Relaxed structures from a DFT study of In on Ni's site in NiSi (Pnma)

They can include metastable forms and reference structures, such as a clean host or a free molecule. Learned potentials proposed many of the starting structures, and made any amorphous part.

A periodic cell (InNi47Si48), relaxed in PBEsol:
96
Lattice="0 0 -11.022 0 -10.0772 -5.511 -10.1986 0 -5.511" pbc="T T T"
Ni -10.141 -9.242 -21.017
Si -9.302 -9.236 -18.805
Si -9.311 -5.894 -18.828
Ni -7.698 -7.552 -18.261
Ni -5.145 -7.549 -17.57
Si -6.747 -9.217 -16.999
Si -6.732 -5.885 -17.006
Si -8.564 -7.568 -16.071
Si -3.463 -7.563 -16.063
Si -8.551 -4.211 -16.063
Si -8.551 -0.832 -16.063
Ni -10.146 -9.235 -15.509
Ni -5.047 -9.22 -15.51
Ni -10.141 -5.878 -15.506
Ni -5.04 -5.857 -15.503
Ni -10.14 -2.521 -15.512
Ni -7.602 -9.219 -14.811
Ni -2.486 -9.229 -14.812
Ni -7.631 -5.913 -14.81
Ni -2.476 -5.928 -14.797
Ni -7.591 -2.522 -14.821
Si -6.005 -7.553 -14.261
Si -0.895 -7.568 -14.261
Si -6.09 -4.377 -14.102
Si -6.09 -0.666 -14.102
Si -9.311 -9.226 -13.317
Si -4.182 -9.223 -13.325
Si -9.302 -5.885 -13.294
Si -4.17 -5.889 -13.291
Si -9.295 -2.521 -13.311
Si -4.063 -2.521 -13.035
Ni -2.591 -7.555 -12.751
Ni -7.698 -7.568 -12.75
Ni -7.753 -4.204 -12.697
Ni -2.573 -4.238 -12.743
Ni -7.753 -0.839 -12.697
Ni -2.573 -0.805 -12.743
Ni -5.145 -7.571 -12.059
Ni -0.046 -7.552 -12.058
Ni -0.049 -4.2 -12.061
Ni -5.157 -4.23 -12.006
Ni -5.157 -0.812 -12.006
Si -6.732 -9.235 -11.495
Si -1.594 -9.209 -11.539
Si -6.747 -5.903 -11.488
Si -1.626 -5.888 -11.493
Si -6.757 -2.521 -11.481
Si -1.631 -2.521 -11.511
Si -8.564 -7.552 -10.559
Si -3.463 -7.557 -10.552
Si -8.574 -4.201 -10.506
Si -3.448 -4.213 -10.528
Si -8.574 -0.842 -10.506
Si -3.448 -0.83 -10.528
Ni -5.04 -9.264 -9.992
Ni -10.146 -5.885 -9.998
Ni -5.047 -5.9 -9.999
Ni -10.16 -2.521 -9.995
Ni -5.048 -2.521 -10.003
Ni -7.631 -9.208 -9.299
Ni -2.476 -9.192 -9.286
Ni -7.602 -5.901 -9.3
Ni -2.486 -5.892 -9.301
Ni -7.597 -2.521 -9.279
Ni -2.487 -2.521 -9.312
Si -6.006 -4.217 -8.773
Si -0.895 -4.199 -8.763
Si -6.006 -0.826 -8.772
Si -0.895 -0.844 -8.763
Si -6.005 -7.567 -8.75
Si -0.895 -7.552 -8.75
Si -4.17 -9.231 -7.779
Si -4.182 -5.897 -7.814
Si -9.303 -2.521 -7.8
Si -4.178 -2.521 -7.824
Ni -7.72 -4.277 -7.281
Ni -2.583 -4.209 -7.273
Ni -7.72 -0.766 -7.281
Ni -2.583 -0.834 -7.273
Ni -2.591 -7.565 -7.24
Ni -5.131 -4.219 -6.582
Ni -5.131 -0.824 -6.582
Ni -0.045 -7.569 -6.547
Ni -0.046 -4.193 -6.542
Ni -0.046 -0.85 -6.542
Si -6.918 -2.521 -6.215
Si -1.625 -9.232 -5.982
Si -1.594 -5.911 -6.028
Si -1.644 -2.521 -6.006
Si -3.311 -4.357 -5.12
Si -3.311 -0.686 -5.12
In -5.047 -2.522 -4.532
Ni -2.538 -2.521 -3.807
Si -0.917 -4.201 -3.249
Si -0.917 -0.842 -3.249
Ni -0.049 -0.843 -1.039
